Relaxed surfaces of MnAu3Pb2Sn2 (P-3m1)

Miller indices refer to the conventional cell with roughly a = 4.4 Å, c = 11.2 Å. A slab's termination, or an adsorbate's site, needn't be the most stable one. Unless it was free, the lattice is the bulk crystal's, which may come from another functional.

A (10-10) slab (6 Au, 2 Mn, 4 Pb and 4 Sn atoms, net moment 7.7 μB), relaxed in RPBE:
16
Lattice="4.5486 0 0 0 11.2393 0 0 0 20.9854" pbc="T T F"
Pb 0 9.833 7.068
Sn 0 4.171 7.78
Mn 2.274 11.222 8.294
Au 2.274 8.513 8.424
Au 2.274 2.688 8.712
Au 2.274 5.604 8.836
Sn 0 7.192 9.576
Pb 0 1.121 9.742
Pb 2.274 10.118 11.244
Sn 2.274 4.047 11.409
Au 0 5.635 12.149
Au 0 8.551 12.274
Au 0 2.726 12.562
Mn 0 0.017 12.692
Sn 2.274 7.068 13.205
Pb 2.274 1.406 13.917

A (10-10) slab with H added as an adsorbate (12 Au, 1 H, 4 Mn, 8 Pb and 8 Sn atoms, net moment 15.4 μB), relaxed in RPBE with the first 16 atoms held:
33
Lattice="9.0973 0 0 0 11.2393 0 0 0 20.9854" pbc="T T F"
Pb 0 9.833 5.818
Pb 4.549 9.833 5.818
Sn 0 4.171 6.53
Sn 4.549 4.171 6.53
Mn 2.274 11.222 7.044
Mn 6.823 11.222 7.044
Au 2.274 8.513 7.174
Au 6.823 8.513 7.174
Au 2.274 2.688 7.462
Au 6.823 2.688 7.462
Au 2.274 5.604 7.586
Au 6.823 5.604 7.586
Sn 0 7.192 8.326
Sn 4.549 7.192 8.326
Pb 0 1.121 8.492
Pb 4.549 1.121 8.492
Pb 2.274 9.895 9.779
Sn 6.823 4.023 10.155
Sn 2.274 4.1 10.168
Pb 6.823 10.247 10.208
Au 4.593 5.65 10.93
Au 9.053 5.65 10.93
Au 4.565 8.572 11.062
Au 9.081 8.572 11.062
Au 4.55 2.726 11.341
Au 9.096 2.726 11.341
Mn 0.353 0.039 11.536
Mn 4.196 0.039 11.536
Sn 2.274 7.085 11.976
Sn 6.823 7.123 12.042
H 2.274 0.133 12.06
Pb 6.823 1.331 12.658
Pb 2.274 2.08 13.069

A (10-10) slab with CO added as an adsorbate (12 Au, 1 C, 4 Mn, 1 O, 8 Pb and 8 Sn atoms, net moment 13.7 μB), relaxed in RPBE with the first 16 atoms held:
34
Lattice="9.0973 0 0 0 11.2393 0 0 0 20.9854" pbc="T T F"
Pb 0 9.833 5.818
Pb 4.549 9.833 5.818
Sn 0 4.171 6.53
Sn 4.549 4.171 6.53
Mn 2.274 11.222 7.044
Mn 6.823 11.222 7.044
Au 2.274 8.513 7.174
Au 6.823 8.513 7.174
Au 2.274 2.688 7.462
Au 6.823 2.688 7.462
Au 2.274 5.604 7.586
Au 6.823 5.604 7.586
Sn 0 7.192 8.326
Sn 4.549 7.192 8.326
Pb 0 1.121 8.492
Pb 4.549 1.121 8.492
Pb 2.243 10.184 10.023
Pb 6.854 10.184 10.023
Sn 2.262 4.042 10.142
Sn 6.835 4.042 10.142
Au 0 5.596 10.947
Au 4.549 5.603 10.855
Au 0 8.511 10.907
Au 4.549 8.561 10.998
Au 0 2.679 11.25
Au 4.549 2.655 11.194
Mn 0 11.231 11.502
Mn 4.549 11.229 11.488
Sn 2.292 7.062 11.908
Sn 6.805 7.062 11.908
Pb 2.21 1.382 12.716
Pb 6.888 1.382 12.716
C 0 10.487 13.176
O 0 10.025 14.261

A (10-10) slab (12 Au, 4 Mn, 8 Pb and 8 Sn atoms, net moment 15.3 μB), relaxed in RPBE with the first 16 atoms held:
32
Lattice="9.0973 0 0 0 11.2393 0 0 0 20.9854" pbc="T T F"
Pb 0 9.833 5.818
Pb 4.549 9.833 5.818
Sn 0 4.171 6.53
Sn 4.549 4.171 6.53
Mn 2.274 11.222 7.044
Mn 6.823 11.222 7.044
Au 2.274 8.513 7.174
Au 6.823 8.513 7.174
Au 2.274 2.688 7.462
Au 6.823 2.688 7.462
Au 2.274 5.604 7.586
Au 6.823 5.604 7.586
Sn 0 7.192 8.326
Sn 4.549 7.192 8.326
Pb 0 1.121 8.492
Pb 4.549 1.121 8.492
Pb 2.272 10.088 10.01
Pb 6.825 10.088 10.01
Sn 2.273 4.036 10.172
Sn 6.825 4.036 10.172
Au 0 5.612 10.947
Au 4.549 5.617 10.932
Au 0 8.517 11.032
Au 4.549 8.52 11.045
Au 0 2.707 11.336
Au 4.549 2.707 11.336
Mn 0 11.231 11.44
Mn 4.549 11.233 11.448
Sn 2.274 7.067 12.01
Sn 6.824 7.067 12.01
Pb 2.274 1.371 12.685
Pb 6.823 1.371 12.685
